Relaxed point defects in SrAg11 (I41/amd)

Each is one defect in a periodic cell, named by the atoms that it adds and removes. Nearby atoms may have rearranged, and its site needn't be the most stable one. Unless it was free, the lattice is the bulk crystal's, which may come from another functional.

One Sr vacancy (Ag66Sr5), relaxed in r2SCAN:
71
Lattice="0 11.318 0 5.659 -5.659 11.1054 22.6359 0 22.2108" pbc="T T T"
Ag 2.322 7.111 3.171
Ag 2.322 9.866 3.171
Ag 2.337 1.448 4.225
Ag 2.337 4.211 4.225
Ag 4.277 -0.499 5.028
Ag 4.277 6.158 5.028
Ag 2.829 8.488 5.546
Ag 5.659 8.488 6.478
Ag 5.659 0.001 7.41
Ag 5.659 5.658 7.41
Ag 7.99 7.106 7.928
Ag 7.99 9.871 7.928
Ag 5.659 2.829 8.324
Ag 8.503 2.829 9.251
Ag 7.036 0.508 9.785
Ag 7.036 5.151 9.785
Sr 5.659 -2.829 10.182
Ag 8.98 -1.444 10.588
Ag 8.98 7.103 10.588
Ag 8.982 1.451 11.629
Ag 8.982 4.208 11.629
Ag 11.318 8.488 12.031
Ag 7.037 -5.165 12.433
Ag 7.037 -0.494 12.433
Ag 8.487 -2.829 12.957
Ag 9.932 -0.492 13.474
Ag 12.704 -0.492 13.474
Ag 9.932 6.151 13.474
Ag 12.704 6.151 13.474
Sr 11.318 2.829 13.88
Ag 14.64 7.107 15.33
Ag 14.64 9.87 15.33
Sr 11.318 -2.829 15.735
Ag 12.7 0.499 16.134
Ag 12.7 5.16 16.134
Ag 14.148 2.829 16.652
Ag 15.594 0.499 17.175
Ag 15.594 5.16 17.175
Sr 16.977 8.488 17.584
Ag 13.649 -4.213 17.992
Ag 13.649 -1.446 17.992
Sr 16.977 2.829 19.432
Ag 15.595 -0.492 19.837
Ag 18.358 -0.492 19.837
Ag 15.595 6.151 19.837
Ag 18.358 6.151 19.837
Ag 19.791 8.488 20.356
Ag 21.259 6.167 20.891
Ag 21.259 10.81 20.891
Ag 16.977 -2.829 21.292
Ag 19.315 1.444 21.693
Ag 19.315 4.215 21.693
Ag 16.977 -5.658 22.21
Ag 16.977 -0.001 22.21
Ag 19.313 -1.451 22.734
Ag 19.313 7.11 22.734
Ag 21.258 0.494 23.538
Ag 21.258 5.165 23.538
Ag 19.808 2.829 24.062
Ag 22.636 2.829 24.981
Ag 20.314 -4.207 25.382
Ag 20.314 -1.452 25.382
Ag 22.636 0.015 25.916
Ag 22.636 5.644 25.916
Ag 22.636 -2.829 26.843
Ag 24.019 -0.499 28.28
Ag 24.019 6.158 28.28
Ag 25.964 1.446 29.098
Ag 25.964 4.213 29.098
Ag 25.964 -4.212 30.139
Ag 25.964 -1.447 30.139

One Ag vacancy (Ag65Sr6), relaxed in r2SCAN:
71
Lattice="0 11.318 0 5.659 -5.659 11.1054 22.6359 0 22.2108" pbc="T T T"
Ag 1.352 0.516 1.411
Ag 2.336 7.142 3.153
Ag 2.152 9.93 3.269
Ag 2.152 1.388 4.134
Ag 2.336 4.176 4.251
Ag 4.255 -0.481 5.016
Ag 4.276 6.145 5.028
Ag 2.832 8.472 5.551
Ag 5.659 8.521 6.466
Ag 5.659 0.12 7.349
Ag 5.659 5.732 7.437
Ag 7.96 9.908 7.871
Ag 8.019 7.138 7.968
Ag 5.659 2.871 8.324
Ag 8.488 2.829 9.255
Ag 7.04 0.497 9.75
Ag 7.041 5.179 9.813
Sr 5.659 -2.826 10.185
Ag 8.958 -1.479 10.541
Ag 9.017 7.069 10.638
Ag 11.318 5.539 11.16
Ag 9.012 1.418 11.596
Ag 8.91 4.176 11.705
Ag 11.318 8.456 12.043
Ag 7.045 -0.478 12.423
Ag 8.491 -2.813 12.958
Ag 9.935 -0.486 13.481
Ag 12.701 -0.486 13.481
Ag 9.914 6.14 13.493
Ag 12.722 6.14 13.493
Sr 11.318 2.839 13.891
Ag 14.824 7.047 15.24
Ag 14.641 9.835 15.356
Sr 11.318 -2.839 15.723
Ag 12.701 0.486 16.133
Ag 12.722 5.178 16.122
Ag 14.144 2.813 16.657
Ag 15.625 5.143 17.098
Ag 15.591 0.478 17.191
Sr 16.977 8.516 17.601
Ag 13.726 -4.176 17.909
Ag 13.624 -1.418 18.019
Sr 16.977 2.826 19.429
Ag 15.595 6.139 19.801
Ag 18.359 6.139 19.801
Ag 15.596 -0.497 19.864
Ag 18.358 -0.497 19.864
Ag 19.806 8.488 20.36
Ag 21.255 6.156 20.855
Ag 21.254 10.838 20.919
Ag 16.977 -2.871 21.29
Ag 19.337 4.18 21.647
Ag 19.278 1.41 21.743
Ag 16.977 5.586 22.177
Ag 19.283 7.077 22.701
Ag 19.385 -1.483 22.81
Sr 22.636 8.461 23.119
Ag 21.249 5.181 23.529
Ag 21.284 0.516 23.621
Ag 19.803 2.846 24.063
Ag 22.636 2.863 24.957
Ag 20.3 -4.176 25.364
Ag 20.483 -1.388 25.48
Ag 22.636 5.659 25.913
Ag 22.636 -2.863 26.869
Ag 23.987 -0.516 28.204
Ag 24.022 6.137 28.297
Ag 25.887 1.483 29.015
Ag 25.989 4.241 29.124
Ag 25.993 -1.41 30.082
Ag 25.935 -4.18 30.179
